Relaxed structures from a DFT study of SnEt4 adsorbed on bare Cu(111)

They can include metastable forms and reference structures, such as a clean host or a free molecule. Learned potentials proposed many of the starting structures, and made any amorphous part.

A slab (C8Cu108H20Sn), relaxed in r2SCAN+rVV10 with the first 54 atoms held:
137
Lattice="13.0813 0 0 -6.5407 11.3288 0 0 0 30" pbc="T T F"
Cu 2.907 0 5
Cu 7.267 0 5
Cu 11.628 0 5
Cu 0.727 1.259 5
Cu 5.087 1.259 5
Cu 9.448 1.259 5
Cu -1.454 2.518 5
Cu 2.907 2.518 5
Cu 7.267 2.518 5
Cu 0.727 3.776 5
Cu 5.087 3.776 5
Cu 9.448 3.776 5
Cu -1.454 5.035 5
Cu 2.907 5.035 5
Cu 7.267 5.035 5
Cu -3.634 6.294 5
Cu 0.727 6.294 5
Cu 5.087 6.294 5
Cu -1.454 7.553 5
Cu 2.907 7.553 5
Cu 7.267 7.553 5
Cu -3.634 8.811 5
Cu 0.727 8.811 5
Cu 5.087 8.811 5
Cu -5.814 10.07 5
Cu -1.454 10.07 5
Cu 2.907 10.07 5
Cu 1.454 0 7.056
Cu 5.814 0 7.056
Cu 10.174 0 7.056
Cu -0.727 1.259 7.056
Cu 3.634 1.259 7.056
Cu 7.994 1.259 7.056
Cu 1.454 2.518 7.056
Cu 5.814 2.518 7.056
Cu 10.174 2.518 7.056
Cu -0.727 3.776 7.056
Cu 3.634 3.776 7.056
Cu 7.994 3.776 7.056
Cu -2.907 5.035 7.056
Cu 1.454 5.035 7.056
Cu 5.814 5.035 7.056
Cu -0.727 6.294 7.056
Cu 3.634 6.294 7.056
Cu 7.994 6.294 7.056
Cu -2.907 7.553 7.056
Cu 1.454 7.553 7.056
Cu 5.814 7.553 7.056
Cu -5.087 8.811 7.056
Cu -0.727 8.811 7.056
Cu 3.634 8.811 7.056
Cu -2.907 10.07 7.056
Cu 1.454 10.07 7.056
Cu 5.814 10.07 7.056
Cu 2.171 1.248 9.1
Cu 6.532 1.246 9.099
Cu 10.893 1.244 9.099
Cu -0.009 2.503 9.1
Cu 4.352 2.506 9.099
Cu 8.712 2.502 9.099
Cu 2.173 3.764 9.1
Cu 6.532 3.761 9.098
Cu 10.893 3.761 9.102
Cu -0.009 5.02 9.102
Cu 4.355 5.022 9.099
Cu 8.712 5.019 9.098
Cu -2.189 6.277 9.098
Cu 2.176 6.281 9.098
Cu 6.534 6.28 9.1
Cu -0.004 7.541 9.097
Cu 4.356 7.54 9.099
Cu 8.713 7.541 9.103
Cu -2.19 8.8 9.097
Cu 2.174 8.798 9.102
Cu 6.533 8.8 9.1
Cu -4.369 10.059 9.102
Cu -0.006 10.057 9.103
Cu 4.354 10.057 9.1
Cu -2.189 11.319 9.098
Cu 2.174 11.315 9.1
Cu 6.532 11.317 9.1
Cu 0.714 1.238 11.141
Cu 5.075 1.243 11.136
Cu 9.437 1.239 11.141
Cu 2.897 2.497 11.141
Cu 7.256 2.498 11.141
Cu 11.616 2.495 11.139
Cu 0.718 3.75 11.136
Cu 5.076 3.756 11.14
Cu 9.433 3.751 11.138
Cu -1.468 5.013 11.143
Cu 2.9 5.014 11.135
Cu 7.253 5.011 11.134
Cu 0.723 6.272 11.126
Cu 5.076 6.273 11.14
Cu 9.431 6.269 11.129
Cu -1.466 7.533 11.118
Cu 2.901 7.532 11.138
Cu 7.249 7.534 11.136
Cu -3.644 8.797 11.142
Cu 0.719 8.789 11.142
Cu 5.075 8.793 11.141
Cu -1.467 10.057 11.128
Cu 2.898 10.052 11.139
Cu 7.254 10.052 11.139
Cu -3.647 11.314 11.139
Cu 0.719 11.314 11.136
Cu 5.075 11.309 11.141
H -1.49 5.42 13.437
H 0.378 8.523 13.414
H -3.245 8.652 13.505
H 9.025 6.243 13.737
H 0.997 5.799 13.838
H -1.2 10.474 13.845
H 7.714 7.386 14.013
H 0.577 4.103 14.059
H 0.476 10.97 14.057
C 8.681 7.045 14.404
C 0.126 8.845 14.437
C 0.406 5.112 14.456
C -1.071 5.484 14.455
C -3.386 8.179 14.49
C -0.303 10.307 14.454
H 1.028 8.689 15.035
H -1.657 4.789 15.065
Sn -1.428 7.509 15.159
H -3.735 8.971 15.159
H 8.496 6.587 15.379
H 0.831 5.141 15.463
H -0.535 10.65 15.466
C -1.406 7.504 17.329
H -2.818 5.865 17.608
H -0.518 6.953 17.65
H -3.562 7.458 17.636
H -1.271 8.536 17.663
C -2.671 6.899 17.931
H -2.641 6.894 19.024

A slab (C8Cu108H20Sn), relaxed in r2SCAN+rVV10 with the first 54 atoms held:
137
Lattice="13.0813 0 0 -6.5407 11.3288 0 0 0 30" pbc="T T F"
Cu 2.907 0 5
Cu 7.267 0 5
Cu 11.628 0 5
Cu 0.727 1.259 5
Cu 5.087 1.259 5
Cu 9.448 1.259 5
Cu -1.454 2.518 5
Cu 2.907 2.518 5
Cu 7.267 2.518 5
Cu 0.727 3.776 5
Cu 5.087 3.776 5
Cu 9.448 3.776 5
Cu -1.454 5.035 5
Cu 2.907 5.035 5
Cu 7.267 5.035 5
Cu -3.634 6.294 5
Cu 0.727 6.294 5
Cu 5.087 6.294 5
Cu -1.454 7.553 5
Cu 2.907 7.553 5
Cu 7.267 7.553 5
Cu -3.634 8.811 5
Cu 0.727 8.811 5
Cu 5.087 8.811 5
Cu -5.814 10.07 5
Cu -1.454 10.07 5
Cu 2.907 10.07 5
Cu 1.454 0 7.056
Cu 5.814 0 7.056
Cu 10.174 0 7.056
Cu -0.727 1.259 7.056
Cu 3.634 1.259 7.056
Cu 7.994 1.259 7.056
Cu 1.454 2.518 7.056
Cu 5.814 2.518 7.056
Cu 10.174 2.518 7.056
Cu -0.727 3.776 7.056
Cu 3.634 3.776 7.056
Cu 7.994 3.776 7.056
Cu -2.907 5.035 7.056
Cu 1.454 5.035 7.056
Cu 5.814 5.035 7.056
Cu -0.727 6.294 7.056
Cu 3.634 6.294 7.056
Cu 7.994 6.294 7.056
Cu -2.907 7.553 7.056
Cu 1.454 7.553 7.056
Cu 5.814 7.553 7.056
Cu -5.087 8.811 7.056
Cu -0.727 8.811 7.056
Cu 3.634 8.811 7.056
Cu -2.907 10.07 7.056
Cu 1.454 10.07 7.056
Cu 5.814 10.07 7.056
Cu 2.174 1.246 9.1
Cu 6.532 1.246 9.1
Cu 10.894 1.245 9.1
Cu -0.004 2.505 9.098
Cu 4.353 2.503 9.098
Cu 8.713 2.504 9.104
Cu 2.175 3.764 9.099
Cu 6.532 3.765 9.101
Cu 10.896 3.764 9.101
Cu -0.005 5.022 9.098
Cu 4.352 5.024 9.099
Cu 8.714 5.024 9.1
Cu -2.187 6.282 9.098
Cu 2.173 6.281 9.1
Cu 6.532 6.284 9.1
Cu -0.008 7.538 9.099
Cu 4.352 7.542 9.099
Cu 8.713 7.542 9.098
Cu -2.188 8.798 9.1
Cu 2.171 8.797 9.098
Cu 6.533 8.801 9.099
Cu -4.368 10.057 9.101
Cu -0.009 10.055 9.099
Cu 4.353 10.058 9.099
Cu -2.188 11.314 9.099
Cu 2.172 11.315 9.102
Cu 6.535 11.316 9.099
Cu 0.718 1.238 11.139
Cu 5.072 1.238 11.137
Cu 9.439 1.24 11.14
Cu 2.894 2.498 11.14
Cu 7.254 2.498 11.137
Cu 11.624 2.497 11.132
Cu 0.72 3.759 11.136
Cu 5.068 3.757 11.13
Cu 9.437 3.76 11.135
Cu -1.459 5.023 11.129
Cu 2.894 5.017 11.141
Cu 7.256 5.023 11.134
Cu 0.717 6.276 11.141
Cu 5.071 6.277 11.135
Cu 9.438 6.282 11.134
Cu -1.463 7.536 11.141
Cu 2.895 7.532 11.141
Cu 7.257 7.539 11.136
Cu -3.644 8.793 11.14
Cu 0.715 8.789 11.137
Cu 5.077 8.791 11.14
Cu -1.467 10.05 11.139
Cu 2.897 10.043 11.13
Cu 7.257 10.051 11.141
Cu -3.645 11.309 11.14
Cu 0.709 11.306 11.135
Cu 5.08 11.306 11.136
H 9.704 0.824 13.411
H 9.909 4.425 13.432
H 6.612 2.729 13.53
H 7.308 5.173 13.703
H -1.334 2.718 13.839
H 7.314 0.071 13.854
H 5.586 4.981 14.025
H -0.728 4.355 14.071
H 1.899 10.061 14.063
C 9.32 0.699 14.438
C 6.585 4.721 14.396
C 6.781 3.213 14.504
C -1.439 3.617 14.46
C 10.21 4.139 14.453
C 1.616 11.043 14.46
H 10.164 0.329 15.027
H 10.115 5.045 15.058
Sn 8.779 2.67 15.164
H 6.054 2.769 15.191
H 6.717 5.221 15.358
H -1.111 3.348 15.468
H 1.238 10.887 15.474
C 8.805 2.678 17.335
H 7.012 3.881 17.627
H 8.498 4.822 17.594
H 8.364 1.739 17.679
H 9.851 2.67 17.654
C 8.064 3.875 17.925
H 8.09 3.873 19.018

A slab (C8Cu108H20Sn), relaxed in r2SCAN+rVV10 with the first 54 atoms held:
137
Lattice="13.0813 0 0 -6.5407 11.3288 0 0 0 30" pbc="T T F"
Cu 2.907 0 5
Cu 7.267 0 5
Cu 11.628 0 5
Cu 0.727 1.259 5
Cu 5.087 1.259 5
Cu 9.448 1.259 5
Cu -1.454 2.518 5
Cu 2.907 2.518 5
Cu 7.267 2.518 5
Cu 0.727 3.776 5
Cu 5.087 3.776 5
Cu 9.448 3.776 5
Cu -1.454 5.035 5
Cu 2.907 5.035 5
Cu 7.267 5.035 5
Cu -3.634 6.294 5
Cu 0.727 6.294 5
Cu 5.087 6.294 5
Cu -1.454 7.553 5
Cu 2.907 7.553 5
Cu 7.267 7.553 5
Cu -3.634 8.811 5
Cu 0.727 8.811 5
Cu 5.087 8.811 5
Cu -5.814 10.07 5
Cu -1.454 10.07 5
Cu 2.907 10.07 5
Cu 1.454 0 7.056
Cu 5.814 0 7.056
Cu 10.174 0 7.056
Cu -0.727 1.259 7.056
Cu 3.634 1.259 7.056
Cu 7.994 1.259 7.056
Cu 1.454 2.518 7.056
Cu 5.814 2.518 7.056
Cu 10.174 2.518 7.056
Cu -0.727 3.776 7.056
Cu 3.634 3.776 7.056
Cu 7.994 3.776 7.056
Cu -2.907 5.035 7.056
Cu 1.454 5.035 7.056
Cu 5.814 5.035 7.056
Cu -0.727 6.294 7.056
Cu 3.634 6.294 7.056
Cu 7.994 6.294 7.056
Cu -2.907 7.553 7.056
Cu 1.454 7.553 7.056
Cu 5.814 7.553 7.056
Cu -5.087 8.811 7.056
Cu -0.727 8.811 7.056
Cu 3.634 8.811 7.056
Cu -2.907 10.07 7.056
Cu 1.454 10.07 7.056
Cu 5.814 10.07 7.056
Cu 2.173 1.246 9.1
Cu 6.533 1.244 9.099
Cu 10.892 1.243 9.101
Cu -0.01 2.502 9.1
Cu 4.356 2.505 9.099
Cu 8.711 2.501 9.099
Cu 2.177 3.763 9.097
Cu 6.534 3.762 9.1
Cu 10.892 3.758 9.095
Cu -0.003 5.025 9.1
Cu 4.357 5.023 9.098
Cu 8.713 5.023 9.103
Cu -2.19 6.284 9.095
Cu 2.173 6.281 9.107
Cu 6.534 6.281 9.1
Cu -0.004 7.538 9.104
Cu 4.356 7.539 9.099
Cu 8.713 7.542 9.102
Cu -2.19 8.803 9.096
Cu 2.174 8.798 9.1
Cu 6.532 8.8 9.1
Cu -4.37 10.059 9.1
Cu -0.009 10.058 9.098
Cu 4.352 10.056 9.1
Cu -2.188 11.317 9.1
Cu 2.172 11.313 9.1
Cu 6.531 11.315 9.1
Cu 0.717 1.233 11.137
Cu 5.077 1.238 11.14
Cu 9.434 1.236 11.14
Cu 2.901 2.496 11.136
Cu 7.254 2.495 11.138
Cu 11.612 2.495 11.141
Cu 0.722 3.749 11.12
Cu 5.078 3.755 11.141
Cu 9.43 3.751 11.132
Cu -1.471 5.011 11.11
Cu 2.905 5.013 11.135
Cu 7.252 5.016 11.139
Cu 5.077 6.275 11.142
Cu 9.436 6.279 11.14
Cu -1.469 7.543 11.122
Cu 2.902 7.537 11.138
Cu 7.254 7.534 11.139
Cu -3.647 8.798 11.139
Cu 0.718 8.8 11.136
Cu 5.077 8.793 11.142
Cu -1.465 10.053 11.139
Cu 2.897 10.051 11.142
Cu 7.255 10.05 11.14
Cu -3.644 11.31 11.141
Cu 0.715 11.31 11.142
Cu 5.075 11.307 11.14
Cu 0.719 6.276 11.153
H 0.551 5.754 13.205
H -3.053 6.269 13.424
H -1.506 2.962 13.534
H 1.018 3.211 13.817
H 9.055 3.964 13.905
H 0.017 7.278 13.924
H 0.497 1.563 14.143
H 7.845 5.22 14.147
C 0.382 6.274 14.169
H 2.459 6.877 14.429
C 0.408 2.598 14.493
C -1.042 3.067 14.527
C 8.804 4.84 14.516
C -3.184 5.9 14.455
C 1.68 6.323 14.964
Sn -1.245 5.155 15.095
H -3.444 6.776 15.056
H 11.442 2.456 15.209
H 2.07 5.321 15.158
H 0.875 2.65 15.481
H 8.643 4.483 15.537
H 1.538 6.811 15.932
C -1.036 5.396 17.241
H -0.586 7.531 17.197
H -2.287 7.169 17.446
H -0.03 5.064 17.511
H -1.735 4.713 17.73
C -1.274 6.837 17.686
H -1.142 6.957 18.765

A slab (C8Cu108H20Sn), relaxed in r2SCAN+rVV10 with the first 54 atoms held:
137
Lattice="13.0813 0 0 -6.5407 11.3288 0 0 0 30" pbc="T T F"
Cu 2.907 0 5
Cu 7.267 0 5
Cu 11.628 0 5
Cu 0.727 1.259 5
Cu 5.087 1.259 5
Cu 9.448 1.259 5
Cu -1.454 2.518 5
Cu 2.907 2.518 5
Cu 7.267 2.518 5
Cu 0.727 3.776 5
Cu 5.087 3.776 5
Cu 9.448 3.776 5
Cu -1.454 5.035 5
Cu 2.907 5.035 5
Cu 7.267 5.035 5
Cu -3.634 6.294 5
Cu 0.727 6.294 5
Cu 5.087 6.294 5
Cu -1.454 7.553 5
Cu 2.907 7.553 5
Cu 7.267 7.553 5
Cu -3.634 8.811 5
Cu 0.727 8.811 5
Cu 5.087 8.811 5
Cu -5.814 10.07 5
Cu -1.454 10.07 5
Cu 2.907 10.07 5
Cu 1.454 0 7.056
Cu 5.814 0 7.056
Cu 10.174 0 7.056
Cu -0.727 1.259 7.056
Cu 3.634 1.259 7.056
Cu 7.994 1.259 7.056
Cu 1.454 2.518 7.056
Cu 5.814 2.518 7.056
Cu 10.174 2.518 7.056
Cu -0.727 3.776 7.056
Cu 3.634 3.776 7.056
Cu 7.994 3.776 7.056
Cu -2.907 5.035 7.056
Cu 1.454 5.035 7.056
Cu 5.814 5.035 7.056
Cu -0.727 6.294 7.056
Cu 3.634 6.294 7.056
Cu 7.994 6.294 7.056
Cu -2.907 7.553 7.056
Cu 1.454 7.553 7.056
Cu 5.814 7.553 7.056
Cu -5.087 8.811 7.056
Cu -0.727 8.811 7.056
Cu 3.634 8.811 7.056
Cu -2.907 10.07 7.056
Cu 1.454 10.07 7.056
Cu 5.814 10.07 7.056
Cu 2.175 1.246 9.1
Cu 6.532 1.242 9.098
Cu 10.89 1.242 9.098
Cu -0.004 2.504 9.096
Cu 4.354 2.503 9.1
Cu 8.711 2.5 9.095
Cu 2.177 3.764 9.098
Cu 6.532 3.763 9.099
Cu 10.897 3.767 9.101
Cu -0.008 5.022 9.107
Cu 4.354 5.022 9.1
Cu 8.711 5.025 9.097
Cu -2.185 6.28 9.104
Cu 2.176 6.28 9.098
Cu 6.532 6.282 9.102
Cu -0.006 7.54 9.099
Cu 4.352 7.54 9.1
Cu 8.711 7.543 9.098
Cu -2.189 8.8 9.097
Cu 2.172 8.796 9.1
Cu 6.532 8.8 9.1
Cu -4.369 10.059 9.1
Cu -0.008 10.054 9.1
Cu 4.352 10.056 9.101
Cu -2.188 11.315 9.1
Cu 2.171 11.313 9.102
Cu 6.533 11.316 9.1
Cu 0.719 1.236 11.137
Cu 5.075 1.237 11.14
Cu 9.432 1.236 11.141
Cu 2.898 2.496 11.142
Cu 7.248 2.494 11.132
Cu 11.622 2.488 11.115
Cu 0.725 3.752 11.132
Cu 5.073 3.756 11.14
Cu 9.429 3.753 11.113
Cu 2.897 5.016 11.14
Cu 7.251 5.013 11.138
Cu 0.724 6.281 11.135
Cu 5.074 6.274 11.141
Cu 9.431 6.282 11.126
Cu -1.462 7.543 11.133
Cu 2.897 7.533 11.143
Cu 7.252 7.536 11.139
Cu -3.644 8.796 11.136
Cu 0.717 8.793 11.143
Cu 5.075 8.79 11.141
Cu 2.895 10.047 11.139
Cu 7.257 10.05 11.14
Cu -1.465 10.052 11.142
Cu -3.645 11.309 11.14
Cu 0.712 11.306 11.14
Cu 5.078 11.303 11.139
Cu -1.462 5.017 11.153
H -1.886 5.149 13.194
H 9.411 1.623 13.442
H 7.813 4.461 13.617
H -0.763 3.88 13.712
H 9.205 6.588 13.805
H 11.884 1.305 13.947
C -1.432 4.665 14.082
H 7.529 6.891 14.238
H 4.452 11.145 14.236
H 0.141 6.15 14.337
C 9.793 1.623 14.475
C 8.425 6.334 14.534
C 11.104 0.854 14.57
C 8.172 4.832 14.587
C -0.679 5.7 14.907
H 9.013 1.156 15.083
Sn 9.963 3.703 15.077
H -1.336 6.512 15.228
H 7.394 4.587 15.316
H 8.752 6.727 15.501
H 11.484 0.828 15.596
H -0.246 5.253 15.805
C 10.31 3.763 17.218
H -1.755 3.407 17.403
H 10.284 4.809 17.534
H 9.32 1.88 17.689
H 8.27 3.284 17.821
C 9.29 2.93 17.989
H 9.47 2.962 19.068

The free adsorbate (C8H20Sn), relaxed in r2SCAN+rVV10:
29
C8H20Sn
Sn 0.138 0.172 -0.23
C 1.811 -2.427 -0.32
C 0.505 -1.866 -0.878
H 2.672 -1.836 -0.64
H 1.812 -2.431 0.772
H 1.986 -3.456 -0.647
H -0.345 -2.477 -0.563
H 0.509 -1.88 -1.971
C -0.775 -0.667 2.6
C 0.28 0.215 1.935
H -1.786 -0.341 2.346
H -0.684 -1.71 2.286
H -0.696 -0.65 3.691
H 1.288 -0.102 2.218
H 0.177 1.253 2.26
C 1.381 2.972 -0.646
C 1.596 1.527 -1.09
H 2.111 3.651 -1.095
H 1.468 3.075 0.438
H 0.389 3.335 -0.925
H 1.529 1.44 -2.178
H 2.594 1.179 -0.809
C -2.827 -0.405 -0.955
C -1.868 0.775 -0.81
H -2.922 -0.967 -0.023
H -2.484 -1.109 -1.717
H -3.832 -0.08 -1.241
H -1.794 1.329 -1.749
H -2.233 1.481 -0.06

A slab (C8Cu108H20Sn), relaxed in rev-vdW-DF2 with the first 54 atoms held:
137
Lattice="13.2553 0 0 -6.6277 11.4794 0 0 0 30.399" pbc="T T F"
Cu 2.946 0 5.066
Cu 7.364 0 5.066
Cu 11.783 0 5.066
Cu 0.737 1.276 5.066
Cu 5.155 1.276 5.066
Cu 9.574 1.276 5.066
Cu -1.473 2.551 5.066
Cu 2.946 2.551 5.066
Cu 7.364 2.551 5.066
Cu 0.737 3.826 5.066
Cu 5.155 3.826 5.066
Cu 9.574 3.826 5.066
Cu -1.473 5.102 5.066
Cu 2.946 5.102 5.066
Cu 7.364 5.102 5.066
Cu -3.682 6.378 5.066
Cu 0.737 6.378 5.066
Cu 5.155 6.378 5.066
Cu -1.473 7.654 5.066
Cu 2.946 7.654 5.066
Cu 7.364 7.654 5.066
Cu -3.682 8.928 5.066
Cu 0.737 8.928 5.066
Cu 5.155 8.928 5.066
Cu -5.891 10.204 5.066
Cu -1.473 10.204 5.066
Cu 2.946 10.204 5.066
Cu 1.473 0 7.15
Cu 5.891 0 7.15
Cu 10.309 0 7.15
Cu -0.737 1.276 7.15
Cu 3.682 1.276 7.15
Cu 8.1 1.276 7.15
Cu 1.473 2.551 7.15
Cu 5.891 2.551 7.15
Cu 10.309 2.551 7.15
Cu -0.737 3.826 7.15
Cu 3.682 3.826 7.15
Cu 8.1 3.826 7.15
Cu -2.946 5.102 7.15
Cu 1.473 5.102 7.15
Cu 5.891 5.102 7.15
Cu -0.737 6.378 7.15
Cu 3.682 6.378 7.15
Cu 8.1 6.378 7.15
Cu -2.946 7.654 7.15
Cu 1.473 7.654 7.15
Cu 5.891 7.654 7.15
Cu -5.155 8.928 7.15
Cu -0.737 8.928 7.15
Cu 3.682 8.928 7.15
Cu -2.946 10.204 7.15
Cu 1.473 10.204 7.15
Cu 5.891 10.204 7.15
Cu 2.198 1.259 9.219
Cu 6.617 1.258 9.219
Cu 11.035 1.257 9.219
Cu -0.011 2.532 9.219
Cu 4.408 2.534 9.219
Cu 8.826 2.531 9.219
Cu 2.2 3.809 9.219
Cu 6.617 3.807 9.219
Cu 11.035 3.807 9.221
Cu -0.011 5.082 9.219
Cu 4.41 5.084 9.219
Cu 8.825 5.081 9.217
Cu -2.22 6.356 9.216
Cu 2.203 6.36 9.216
Cu 6.618 6.359 9.219
Cu -0.008 7.637 9.215
Cu 4.41 7.636 9.219
Cu 8.826 7.637 9.22
Cu -2.221 8.913 9.215
Cu 2.2 8.911 9.221
Cu 6.617 8.912 9.219
Cu -4.429 10.188 9.221
Cu -0.009 10.186 9.22
Cu 4.409 10.186 9.219
Cu -2.221 11.465 9.217
Cu 2.2 11.462 9.219
Cu 6.617 11.463 9.219
Cu 0.72 1.248 11.29
Cu 9.558 1.248 11.291
Cu 5.139 1.25 11.287
Cu 2.931 2.524 11.29
Cu 7.348 2.524 11.29
Cu 11.767 2.522 11.289
Cu 0.723 3.794 11.284
Cu 5.139 3.799 11.29
Cu 9.555 3.796 11.288
Cu -1.49 5.074 11.291
Cu 2.933 5.074 11.287
Cu 7.346 5.072 11.285
Cu 0.727 6.348 11.273
Cu 5.14 6.35 11.29
Cu 9.554 6.347 11.277
Cu -1.49 7.627 11.267
Cu 2.934 7.625 11.289
Cu 7.344 7.627 11.284
Cu -3.697 8.905 11.29
Cu 0.723 8.899 11.29
Cu 5.139 8.902 11.29
Cu -1.491 10.182 11.277
Cu 2.931 10.178 11.289
Cu 7.348 10.178 11.29
Cu -3.699 11.455 11.29
Cu 0.723 11.456 11.285
Cu 5.139 11.452 11.29
H -1.435 5.504 13.63
H 0.3 8.605 13.632
H -3.276 8.691 13.786
H 9.105 6.303 14.052
H 1.032 5.736 14.239
H -1.19 10.587 14.228
H 0.51 4.049 14.395
H 7.822 7.486 14.36
H 0.519 11.025 14.398
C -1.1 5.51 14.688
C 8.796 7.119 14.729
C 0.114 8.889 14.688
C 0.357 5.066 14.799
C -3.414 8.233 14.786
C -0.271 10.364 14.796
H -1.772 4.823 15.227
H 1.046 8.675 15.235
Sn -1.44 7.54 15.431
H -3.731 9.045 15.459
H 8.622 6.666 15.718
H 0.703 5.056 15.845
H -0.452 10.663 15.84
C -1.356 7.495 17.614
H -2.497 5.645 17.896
H -0.375 7.079 17.891
H -3.477 7.117 18.006
H -1.369 8.538 17.967
C -2.493 6.689 18.247
H -2.412 6.66 19.346

A slab (C8Cu108H20Sn), relaxed in vdW-DF2 with the first 54 atoms held:
137
Lattice="13.7917 0 0 -6.8958 11.9439 0 0 0 31.629" pbc="T T F"
Cu 3.065 0 5.271
Cu 7.662 0 5.271
Cu 12.259 0 5.271
Cu 0.766 1.327 5.271
Cu 5.363 1.327 5.271
Cu 9.961 1.327 5.271
Cu -1.533 2.655 5.271
Cu 3.065 2.655 5.271
Cu 7.662 2.655 5.271
Cu 0.767 3.981 5.271
Cu 5.363 3.981 5.271
Cu 9.961 3.981 5.271
Cu -1.533 5.308 5.271
Cu 3.065 5.308 5.271
Cu 7.662 5.308 5.271
Cu -3.831 6.636 5.271
Cu 0.766 6.636 5.271
Cu 5.363 6.636 5.271
Cu -1.533 7.963 5.271
Cu 3.065 7.963 5.271
Cu 7.662 7.963 5.271
Cu -3.831 9.289 5.271
Cu 0.767 9.289 5.271
Cu 5.363 9.289 5.271
Cu -6.13 10.617 5.271
Cu -1.533 10.617 5.271
Cu 3.065 10.617 5.271
Cu 1.533 0 7.439
Cu 6.13 0 7.439
Cu 10.726 0 7.439
Cu -0.766 1.327 7.439
Cu 3.831 1.327 7.439
Cu 8.428 1.327 7.439
Cu 1.533 2.655 7.439
Cu 6.13 2.655 7.439
Cu 10.726 2.655 7.439
Cu -0.766 3.981 7.439
Cu 3.831 3.981 7.439
Cu 8.428 3.981 7.439
Cu -3.065 5.308 7.439
Cu 1.533 5.308 7.439
Cu 6.13 5.308 7.439
Cu -0.767 6.636 7.439
Cu 3.831 6.636 7.439
Cu 8.428 6.636 7.439
Cu -3.065 7.963 7.439
Cu 1.533 7.963 7.439
Cu 6.13 7.963 7.439
Cu -5.363 9.289 7.439
Cu -0.767 9.289 7.439
Cu 3.831 9.289 7.439
Cu -3.065 10.617 7.439
Cu 1.533 10.617 7.439
Cu 6.13 10.617 7.439
Cu 2.281 1.301 9.59
Cu 6.879 1.3 9.589
Cu 11.476 1.298 9.59
Cu -0.017 2.625 9.59
Cu 4.58 2.628 9.59
Cu 9.177 2.624 9.59
Cu 2.283 3.954 9.59
Cu 6.879 3.952 9.59
Cu 11.476 3.951 9.591
Cu -0.017 5.278 9.588
Cu 4.583 5.281 9.59
Cu 9.176 5.277 9.587
Cu -2.316 6.604 9.583
Cu 2.286 6.608 9.586
Cu 6.88 6.607 9.589
Cu -0.013 7.936 9.583
Cu 4.583 7.935 9.59
Cu 9.177 7.936 9.589
Cu -2.317 9.264 9.583
Cu 2.285 9.262 9.59
Cu 6.879 9.263 9.59
Cu -4.615 10.591 9.59
Cu -0.015 10.589 9.589
Cu 4.582 10.589 9.59
Cu -2.317 11.92 9.587
Cu 2.283 11.916 9.59
Cu 6.879 11.917 9.59
Cu 5.338 1.287 11.749
Cu 0.743 3.936 11.747
Cu -1.559 5.267 11.748
Cu 3.042 5.266 11.749
Cu 7.636 5.265 11.748
Cu 0.747 6.593 11.733
Cu 9.933 6.59 11.736
Cu -1.558 7.921 11.722
Cu 7.634 7.922 11.746
Cu 0.743 9.246 11.747
Cu -3.854 9.251 11.748
Cu -1.56 10.58 11.735
Cu 0.744 11.905 11.747
Cu 0.741 1.285 11.752
Cu 9.936 1.285 11.752
Cu 3.041 2.613 11.752
Cu 7.637 2.612 11.752
Cu 12.235 2.612 11.752
Cu 5.339 3.939 11.752
Cu 9.935 3.938 11.751
Cu 5.339 6.594 11.752
Cu 3.043 7.92 11.75
Cu 5.339 9.248 11.752
Cu 3.041 10.575 11.751
Cu 7.637 10.575 11.751
Cu -3.857 11.905 11.751
Cu 5.339 11.902 11.751
H -1.47 5.771 14.397
H 0.307 9.001 14.37
H -3.386 9.01 14.48
H 9.546 6.62 14.776
H 1.013 6.091 14.893
H -1.22 10.979 14.888
H 0.549 4.405 15.119
H 8.263 7.792 15.071
H 0.471 11.434 15.092
C -1.099 5.824 15.427
C 9.233 7.435 15.438
C 0.089 9.294 15.403
C 0.388 5.423 15.495
C -3.514 8.569 15.474
C -0.319 10.779 15.478
H -1.716 5.144 16.022
H 0.995 9.106 15.986
H -3.835 9.375 16.141
Sn -1.49 7.901 16.155
H 9.07 7.003 16.429
H 0.768 5.455 16.52
H -0.526 11.088 16.507
C -1.444 7.893 18.386
H -2.597 6.051 18.698
H -0.477 7.48 18.685
H -1.464 8.935 18.714
H -3.575 7.516 18.75
C -2.603 7.096 19.021
H -2.541 7.098 20.114

The free adsorbate (C8H20Sn), relaxed in rev-vdW-DF2:
29
C8H20Sn
Sn -0.02 0.133 0.354
C 0.832 3.098 0.715
C -0.339 2.175 1.057
H 1.77 2.752 1.177
H 1.006 3.149 -0.371
H 0.659 4.129 1.065
H -1.274 2.54 0.604
H -0.508 2.137 2.144
C -0.727 0.976 -2.549
C 0.382 0.243 -1.79
H -1.7 0.474 -2.432
H -0.852 2.008 -2.186
H -0.519 1.035 -3.63
H 1.351 0.748 -1.924
H 0.506 -0.784 -2.168
C 1.84 -2.254 1.12
C 1.682 -0.757 1.395
H 2.708 -2.679 1.651
H 1.984 -2.459 0.048
H 0.954 -2.821 1.444
H 1.547 -0.569 2.471
H 2.583 -0.204 1.087
C -1.885 -2.275 -0.344
C -1.797 -1.11 0.645
H -1.025 -2.955 -0.252
H -1.906 -1.922 -1.386
H -2.795 -2.876 -0.186
H -2.676 -0.454 0.556
H -1.78 -1.476 1.683

The free adsorbate (C8H20Sn), relaxed in vdW-DF2:
29
C8H20Sn
Sn -0.044 0.139 0.372
C 0.847 3.154 0.759
C -0.34 2.227 1.095
H 1.775 2.8 1.216
H 1.017 3.215 -0.319
H 0.676 4.174 1.119
H -1.263 2.599 0.643
H -0.506 2.182 2.174
C -0.7 0.929 -2.625
C 0.404 0.22 -1.812
H -1.663 0.421 -2.523
H -0.84 1.962 -2.295
H -0.459 0.959 -3.693
H 1.363 0.731 -1.93
H 0.544 -0.806 -2.16
C 1.965 -2.248 0.996
C 1.669 -0.802 1.448
H 2.821 -2.669 1.532
H 2.194 -2.297 -0.072
H 1.112 -2.908 1.178
H 1.438 -0.768 2.515
H 2.539 -0.161 1.287
C -1.975 -2.312 -0.258
C -1.9 -1.071 0.657
H -1.147 -3.001 -0.072
H -1.937 -2.035 -1.315
H -2.905 -2.869 -0.1
H -2.747 -0.405 0.476
H -1.94 -1.36 1.71
